Relaxed structures: Im-3m Na(110) on P42/mnm IrO2(101)

4 cells of Na(110) on 2 of IrO2(101), with [1-1-1] along [1-1-1]; the film is strained by +2.0% and −3.1% in the plane and +0.2% along its normal. The learned potential PET-MAD placed the film on the substrate, for up to three pairs of terminations. DFT then relaxed up to 6 Å on each side of the interface, with the rest of the substrate held and the rest of the film rigid, and the same atoms of each slab alone.

The interface (Ir20Na16O40), relaxed in r2SCAN+rVV10:
76
Lattice="4.4701 5.4736 0 -4.4701 5.4736 0 0 0 35.84" pbc="T T F"
O 0.859 3.43 6.685
O -3.102 6.166 6.687
O 1.369 6.166 6.687
O 0.859 8.904 6.685
Ir 0.114 1.889 7.486
Ir -2.353 4.625 7.486
Ir 2.117 4.625 7.486
Ir 0.114 7.362 7.486
O -1.372 2.982 8.252
O -0.87 5.719 8.254
O 3.6 5.719 8.254
O -1.372 8.456 8.252
O 0.831 1.629 9.289
O -3.064 4.37 9.291
O 1.407 4.37 9.291
O 0.831 7.103 9.289
Ir -2.217 2.737 10.044
Ir -0.021 5.474 10.045
Ir 4.449 5.474 10.045
Ir -2.217 8.211 10.044
O -0.849 3.854 10.851
O -1.389 6.591 10.851
O 3.081 6.591 10.851
O -0.849 9.327 10.851
O 1.38 2.519 11.844
O -3.615 5.256 11.844
O 0.855 5.256 11.844
O 1.38 7.992 11.844
Ir 0 3.646 12.64
Ir -2.235 6.383 12.64
Ir 2.235 6.383 12.64
Ir 0 9.12 12.64
O -0.85 2.034 13.442
O -1.386 4.771 13.443
O 3.084 4.771 13.443
O -0.849 7.508 13.443
O 0.858 3.433 14.415
O -3.093 6.17 14.415
O 1.377 6.17 14.415
O 0.858 8.906 14.415
Ir 0.008 1.827 15.235
Ir -2.244 4.564 15.236
Ir 2.227 4.564 15.235
Ir 0.008 7.301 15.236
O -1.349 2.99 15.996
O -0.887 5.728 15.997
O 3.583 5.728 15.996
O -1.347 8.466 15.997
O 0.859 1.567 17.026
O -3.098 4.302 17.027
O 1.375 4.304 17.028
O 0.858 7.042 17.029
Ir -0.053 5.408 17.815
Ir 4.417 5.409 17.816
Ir -2.186 8.145 17.816
Ir 2.285 8.145 17.817
O -0.874 3.878 18.659
O -1.371 6.608 18.659
O 3.114 6.619 18.664
O -0.876 9.352 18.665
Na 0.057 2.343 19.939
Na -2.3 5.047 19.931
Na 2.197 5.082 19.948
Na 0.036 7.784 19.937
Na -0.016 5.073 23.099
Na 2.197 7.816 23.1
Na -3.392 6.43 23.201
Na -1.155 9.165 23.176
Na 0.524 3.017 26.017
Na -2.829 4.386 26.017
Na 2.759 5.754 26.017
Na -0.594 7.122 26.017
Na -0.035 5.074 28.978
Na -3.388 6.442 28.978
Na 2.2 7.811 28.978
Na -1.153 9.179 28.978

The strained slab of Im-3m Na(110) alone (Na16), relaxed in r2SCAN+rVV10:
16
Lattice="4.4701 5.4736 0 -4.4701 5.4736 0 0 0 22.4" pbc="T T F"
Na 0.547 3.039 6.943
Na -2.807 4.41 6.971
Na 2.782 5.775 6.962
Na -0.569 7.147 6.965
Na -0.048 5.07 9.707
Na -3.39 6.468 9.709
Na 2.187 7.808 9.712
Na -1.151 9.198 9.714
Na 0.518 3.031 12.658
Na -2.835 4.399 12.658
Na 2.753 5.768 12.658
Na -0.6 7.136 12.658
Na -0.041 5.087 15.618
Na -3.393 6.456 15.618
Na 2.194 7.824 15.618
Na -1.158 9.193 15.618
